Relaxed point defects in AgCd2AlTe4 (I-42m)

Each is one defect in a periodic cell, named by the atoms that it adds and removes. Nearby atoms may have rearranged, and its site needn't be the most stable one. Unless it was free, the lattice is the bulk crystal's, which may come from another functional.

One interstitial C atom (Ag6Al6CCd12Te24, charge +2), loosely relaxed in r2SCAN+rVV10:
49
Lattice="3.2152 -9.6457 -6.2629 3.2152 9.6457 -6.2629 9.6457 -3.2152 6.2629" pbc="T T T"
Cd 6.417 -3.163 -9.308
Te 8.196 1.762 -8.755
Te 8.007 -4.821 -7.693
Te 11.318 -1.631 -7.743
Te 4.756 4.83 -7.738
Te 5.114 -1.32 -7.641
C 7.881 1.412 -6.849
Ag 9.381 2.918 -6.493
Al 6.45 -6.416 -6.344
Ag 3.316 -3.032 -6.346
Al 6.395 6.351 -6.349
Ag 9.662 -3.221 -6.154
Al 6.609 0.147 -5.983
Te 4.987 -4.768 -4.887
Te 14.316 -1.568 -4.864
Te 11.219 1.505 -4.864
Te 7.94 4.778 -4.891
Te 4.86 7.897 -4.876
Te 8.085 -7.856 -4.849
Te 11.369 -4.846 -4.687
Te 4.883 1.592 -4.682
Te 8.04 -1.567 -4.645
Cd 6.933 -10.056 -3.629
Cd 2.806 -5.919 -3.641
Cd 12.752 3.212 -3.165
Cd 9.633 6.307 -3.176
Cd 3.186 -0.027 -3.133
Cd 9.706 -6.378 -3.035
Cd 6.456 -3.227 -3.022
Cd 12.901 -3.19 -2.993
Cd 9.672 0.008 -3.01
Cd 6.435 3.239 -3.043
Te 4.723 -1.692 -1.456
Te 1.678 1.67 -1.468
Te 11.239 -8.074 -1.416
Te 11.13 -1.741 -1.378
Te 8.112 1.696 -1.399
Te 11.147 4.721 -1.443
Te 8.001 -4.882 -1.327
Al 9.611 -9.632 -0.08
Ag 6.443 -0.041 -0.009
Al 9.584 -3.265 0.1
Ag 12.786 -0.061 0.092
Al 9.637 3.216 0.097
Te 11.171 -4.803 1.492
Te 8.069 -1.691 1.528
Te 11.206 1.707 1.549
Cd 9.638 0.007 3.146
Ag 9.627 -3.217 6.203

One interstitial C atom (Ag6Al6CCd12Te24, charge +4), loosely relaxed in r2SCAN+rVV10:
49
Lattice="3.2152 -9.6457 -6.2629 3.2152 9.6457 -6.2629 9.6457 -3.2152 6.2629" pbc="T T T"
Cd 9.542 -0.013 -9.369
Cd 6.357 3.263 -9.288
Cd 6.669 -3.152 -9.176
Te 11.352 -1.628 -7.854
Te 5.017 -1.474 -7.687
Te 7.944 1.557 -7.737
Te 4.813 4.933 -7.662
Te 8.031 -5 -7.613
Ag 9.314 -2.862 -6.55
Ag 3.499 2.867 -6.528
Ag 3.36 -3.11 -6.277
Al 6.393 -6.438 -6.176
Al 6.484 0.075 -6.166
Al 6.426 6.435 -6.234
Ag 3.213 9.589 -6.25
Al 12.394 -0.451 -5.855
Te 11.291 1.614 -4.893
Te 7.928 -8.054 -4.793
Te 4.782 -4.933 -4.796
Te 14.446 -1.542 -4.82
Te 7.921 4.863 -4.8
Te 4.86 7.941 -4.79
Te 7.937 -1.503 -4.685
Te 4.899 1.509 -4.681
Te 11.583 -5.207 -4.564
C 12.426 -6.88 -3.633
Cd 6.298 -3.215 -3.172
Cd 3.216 -0.125 -3.163
Cd 9.635 0.108 -3.167
Cd 9.171 -6.344 -3.08
Cd 6.451 3.22 -3.124
Cd 13.022 -3.072 -2.951
Te 11.541 -7.741 -1.984
Te 11.327 4.827 -1.653
Te 11.122 -1.623 -1.514
Te 8.099 1.681 -1.457
Te 7.981 -4.623 -1.388
Te 4.738 -1.691 -1.435
Te 1.79 1.537 -1.367
Al 9.76 3.3 -0.363
Ag 6.323 -6.386 -0.071
Al 9.676 -3.195 -0.01
Ag 6.388 0.019 -0.05
Te 11.197 -4.788 1.372
Te 8.087 -1.633 1.375
Te 10.892 1.93 1.712
Cd 9.74 -6.493 3.034
Cd 6.477 -3.286 2.959
Cd 9.717 -0.466 3.222

One interstitial C atom (Ag6Al6CCd12Te24), loosely relaxed in r2SCAN+rVV10:
49
Lattice="3.2152 -9.6457 -6.2629 3.2152 9.6457 -6.2629 9.6457 -3.2152 6.2629" pbc="T T T"
Cd 6.439 -3.341 -9.424
Cd 9.367 -0.327 -8.885
Te 4.928 -1.6 -7.795
Te 7.969 -4.991 -7.693
C 7.915 0.759 -7.676
Te 11.436 -1.675 -7.64
Te 4.671 5.096 -7.638
Al 6.562 0.002 -6.506
Al 6.451 -6.551 -6.197
Ag 9.658 -3.316 -6.22
Al 12.886 -0.033 -6.229
Ag 3.221 3.174 -6.213
Te 4.891 -4.856 -4.891
Te 7.99 -1.541 -4.881
Te 5.013 1.507 -4.936
Te 11.331 1.511 -4.762
Te 7.92 4.891 -4.761
Te 11.296 -5 -4.741
Te 14.442 -1.544 -4.744
Te 4.908 7.927 -4.732
Te 7.763 -8.18 -4.612
Cd 9.55 -6.589 -3.183
Cd 2.841 -6.002 -3.233
Cd 6.437 -3.183 -3.208
Cd 3.324 0.03 -3.218
Cd 9.583 -0.029 -3.15
Cd 12.868 -3.29 -3.149
Cd 6.408 3.138 -3.123
Te 5.115 -6.965 -1.829
Te 8.246 -4.63 -1.568
Te 4.782 -1.687 -1.494
Te 11.253 -1.635 -1.535
Te 1.721 1.612 -1.496
Te 11.163 -8.128 -1.446
Te 8.08 1.63 -1.447
Te 11.127 4.803 -1.403
Ag 12.827 -6.382 -0.045
Al 3.221 -3.177 -0.01
Al 9.726 -3.122 -0.034
Ag 0.067 -0.021 0.031
Al 9.626 3.171 0.013
Ag 6.321 0.066 0.078
Ag 6.805 -6.063 0.288
Te 8.119 -1.65 1.426
Te 11.194 -4.706 1.452
Te 11.137 1.602 1.479
Cd 9.537 -6.266 3.098
Cd 6.47 -3.215 3.062
Cd 9.626 -0.049 3.196

One interstitial C atom (Ag6Al6CCd12Te24, charge -2), loosely relaxed in r2SCAN+rVV10:
49
Lattice="3.2152 -9.6457 -6.2629 3.2152 9.6457 -6.2629 9.6457 -3.2152 6.2629" pbc="T T T"
Cd 5.748 -3.296 -9.493
Cd 9.524 -0.052 -9.533
Te 7.768 -4.741 -7.909
Te 5.235 4.818 -7.903
Te 11.231 -1.428 -7.734
Te 7.974 1.471 -7.704
Te 4.769 -1.452 -7.57
Al 6.421 -6.376 -6.377
Ag 9.496 -3.164 -6.387
Ag 3.473 2.419 -6.279
Al 6.472 -0.056 -6.174
Al 12.805 0.05 -6.225
Al 6.389 6.438 -6.226
Ag 9.548 3.148 -6.132
Te 4.903 -4.841 -4.878
Te 7.884 -7.91 -4.815
Te 11.072 -4.787 -4.779
Te 14.347 -1.58 -4.826
Te 4.72 7.862 -4.756
Te 8.011 -1.561 -4.683
Te 11.288 1.527 -4.659
Te 7.983 4.983 -4.712
Te 5.117 1.37 -4.488
Cd 3.374 -6.582 -3.317
Cd 12.785 -3.27 -3.161
Cd 9.524 -6.384 -3.051
Cd 6.326 -3.171 -3.069
Cd 3.047 -0.005 -3.076
Cd 6.483 3.366 -2.971
Cd 9.592 0.069 -2.925
Cd 12.657 3.049 -2.67
Te 1.55 1.891 -1.622
Te 11.116 -8.107 -1.479
Te 11.036 -1.871 -1.462
Te 7.933 -4.769 -1.364
Te 4.697 -1.588 -1.384
Te 8.121 1.805 -1.293
Te 10.997 4.878 -1.322
Ag 0.104 0.037 -0.106
Ag 12.656 -6.377 0.095
Al 9.523 -3.284 0.125
Ag 6.447 0.041 0.05
Te 12.167 1.666 0.249
Al 9.644 3.23 0.415
Te 8.162 -1.566 1.562
Te 10.956 -4.84 1.679
C 10.633 2.256 1.744
Cd 9.806 0.523 2.756
Cd 6.446 -3.07 3.211

One interstitial C atom (Ag6Al6CCd12Te24, charge -1, atomic moments summing to 0.6 μB), loosely relaxed in r2SCAN+rVV10:
49
Lattice="3.2152 -9.6457 -6.2629 3.2152 9.6457 -6.2629 9.6457 -3.2152 6.2629" pbc="T T T"
Cd 5.888 -3.324 -9.683
Cd 9.554 -0.015 -9.457
Te 7.747 -4.73 -7.895
Te 4.852 -1.541 -7.682
Te 11.278 -1.463 -7.737
Te 7.941 1.495 -7.704
Te 5.076 4.901 -7.735
Ag 9.505 -3.167 -6.402
Al 6.4 -6.346 -6.326
Al 6.494 -0.112 -6.216
Al 12.812 0.052 -6.228
Ag 9.531 3.119 -6.11
Ag 3.02 1.926 -5.829
Te 7.881 -7.901 -4.803
Te 4.881 -4.821 -4.808
Te 11.101 -4.772 -4.779
Te 14.385 -1.509 -4.799
Te 4.746 7.931 -4.782
Te 8.064 -1.545 -4.692
Te 11.33 1.558 -4.657
Te 8.002 5.002 -4.71
Te 5.202 1.339 -4.481
Cd 3.28 -6.445 -3.172
Cd 12.893 -3.287 -3.201
Cd 9.507 -6.34 -3.059
Cd 6.367 -3.131 -3.081
Cd 3.077 0.049 -3.05
Cd 6.469 3.426 -2.971
Cd 9.608 0.151 -2.918
Cd 12.823 3.228 -2.894
Te 10.968 -1.976 -1.597
Te 1.557 1.922 -1.606
Te 11.093 -8.058 -1.479
Te 7.885 -4.784 -1.353
Te 4.721 -1.566 -1.391
Te 8.068 1.832 -1.298
Te 11.089 4.799 -1.323
Ag 0.06 0.102 -0.102
Ag 12.744 -6.395 0.03
Al 9.473 -3.275 0.097
Al 3.22 -3.145 0.055
Ag 6.448 0.042 0.083
Te 11.806 1.233 0.125
Al 9.619 3.261 0.376
Te 11.076 -4.76 1.566
Te 8.205 -1.533 1.584
C 10.668 2.218 1.639
Cd 9.825 0.585 2.882
Cd 6.512 -3.104 3.21

One interstitial C atom (Ag6Al6CCd12Te24, charge +3, atomic moments summing to 0.5 μB), loosely relaxed in r2SCAN+rVV10:
49
Lattice="3.2152 -9.6457 -6.2629 3.2152 9.6457 -6.2629 9.6457 -3.2152 6.2629" pbc="T T T"
Cd 9.56 -0.005 -9.354
Cd 6.589 -3.191 -9.262
Cd 6.391 3.291 -9.292
Te 11.35 -1.635 -7.823
Te 5 -1.483 -7.707
Te 7.945 1.558 -7.725
Te 4.814 4.938 -7.661
Te 8 -4.978 -7.637
Ag 9.329 -2.902 -6.518
Ag 3.475 2.901 -6.493
Ag 3.329 -3.137 -6.299
Ag 3.219 9.575 -6.254
Al 6.38 -6.427 -6.181
Al 6.462 0.054 -6.191
Al 6.429 6.446 -6.236
Al 12.44 -0.426 -5.864
Te 11.297 1.608 -4.872
Te 7.903 -8.047 -4.801
Te 4.81 -4.894 -4.781
Te 14.474 -1.523 -4.809
Te 7.915 4.862 -4.797
Te 4.882 7.952 -4.774
Te 7.936 -1.499 -4.692
Te 4.903 1.507 -4.687
Te 11.588 -5.176 -4.571
C 12.425 -6.887 -3.669
Cd 9.243 -6.412 -3.076
Cd 6.334 -3.22 -3.147
Cd 3.209 -0.091 -3.134
Cd 9.635 0.09 -3.148
Cd 6.439 3.221 -3.111
Cd 12.98 -3.113 -3.012
Te 11.548 -7.748 -1.965
Te 11.301 4.813 -1.637
Te 11.138 -1.631 -1.501
Te 8.089 1.674 -1.462
Te 8.019 -4.658 -1.409
Te 4.742 -1.691 -1.442
Te 1.754 1.571 -1.382
Al 9.738 3.281 -0.325
Ag 6.339 -6.383 -0.064
Al 9.679 -3.21 -0.005
Ag 6.381 0.026 -0.032
Te 11.227 -4.766 1.39
Te 8.08 -1.66 1.366
Te 10.919 1.919 1.695
Cd 9.748 -6.459 3.035
Cd 6.472 -3.283 2.965
Cd 9.667 -0.412 3.201

One interstitial C atom (Ag12Al12CCd24Te48, charge +1, atomic moments summing to 0.6 μB), relaxed in r2SCAN+rVV10:
97
Lattice="-9.6457 -9.6457 -6.2629 9.6457 -9.6457 -6.2629 6.4305 -6.4305 12.5257" pbc="T T T"
Cd -0.431 -15.52 -9.877
Te 1.635 -16.591 -7.755
Te 4.996 -14.274 -7.813
C 1.401 -18.538 -7.651
Te -1.653 -14.297 -7.715
Al 0.144 -19.393 -6.401
Al -6.429 -12.856 -6.253
Al -0.021 -12.791 -6.288
Al 6.484 -12.779 -6.259
Ag -3.33 -9.534 -6.128
Ag 3.608 -15.667 -5.903
Te -1.408 -17.79 -4.939
Te 4.881 -17.79 -4.761
Te 7.941 -14.417 -4.834
Te -1.568 -11.285 -4.805
Te 4.905 -11.265 -4.807
Te 7.937 -7.992 -4.825
Te 1.519 -7.938 -4.804
Te 1.493 -14.313 -4.74
Te -5.124 -8.035 -4.605
Cd -0.033 -16.121 -3.152
Cd -3.224 -12.859 -3.158
Cd 9.615 -12.92 -3.167
Cd -3.243 -6.492 -3.199
Cd 3.156 -19.308 -3.106
Cd 6.408 -16.056 -3.135
Cd 3.253 -12.773 -3.111
Cd -0.016 -9.617 -3.146
Cd 6.409 -9.631 -3.067
Cd 3.192 -6.412 -3.135
Cd -6.719 -9.762 -2.836
Te 4.733 -20.976 -1.473
Te 1.659 -17.599 -1.466
Te 8.101 -17.588 -1.495
Te -1.674 -14.539 -1.503
Te 4.735 -14.519 -1.483
Te -4.741 -11.197 -1.454
Te 1.649 -11.159 -1.469
Te 8.109 -11.223 -1.503
Te -1.685 -8.079 -1.473
Te 4.72 -8.084 -1.456
Te 1.672 -4.73 -1.466
Ag 6.363 -19.214 -0.059
Al -3.196 -16.088 -0.027
Al 9.636 -16.057 -0.011
Al 3.187 -16.038 -0.012
Ag -0.019 -12.862 -0.015
Ag 6.406 -12.842 0.006
Al -3.207 -9.635 -0.016
Al 3.191 -9.635 0.008
Ag 6.435 -6.47 0.028
Ag 0.023 -6.429 -0.008
Te 8.168 -20.824 1.369
Te 11.208 -17.592 1.423
Te 4.717 -17.579 1.462
Te -4.721 -14.563 1.46
Te 1.662 -14.511 1.47
Te 8.075 -14.536 1.453
Te -1.678 -11.17 1.461
Te 4.753 -11.157 1.463
Te 11.214 -11.244 1.467
Te 1.657 -8.111 1.489
Te 4.751 -4.765 1.464
Te 1.648 -1.702 1.485
Cd 6.51 -9.593 3.027
Cd 3.091 -19.174 3.111
Cd 9.657 -19.184 3.136
Cd -0.031 -16.061 3.111
Cd 12.863 -16.066 3.115
Cd 6.366 -16.016 3.132
Cd 9.591 -12.852 3.119
Cd -3.23 -12.84 3.105
Cd 3.224 -12.842 3.124
Cd 3.211 -6.441 3.139
Cd -0.001 -9.668 3.154
Te 4.939 -7.978 4.738
Te 1.501 -17.673 4.846
Te 7.942 -17.698 4.775
Te -1.552 -14.367 4.773
Te 4.826 -14.397 4.844
Te 11.293 -14.399 4.755
Te 1.545 -11.339 4.817
Te 7.94 -11.3 4.77
Te 1.537 -4.886 4.785
Al 12.819 -12.875 6.229
Al 6.405 -12.836 6.248
Ag 3.248 -9.621 6.213
Ag -3.151 -16.06 6.259
Ag 9.63 -16.038 6.27
Al 0.007 -12.894 6.267
Ag 9.637 -9.659 6.25
Ag 3.25 -3.266 6.267
Te 4.861 -11.317 7.728
Te 11.315 -11.324 7.726
Te 7.969 -7.981 7.721
Cd 6.415 -9.646 9.385
Te 4.796 -8.05 11.05
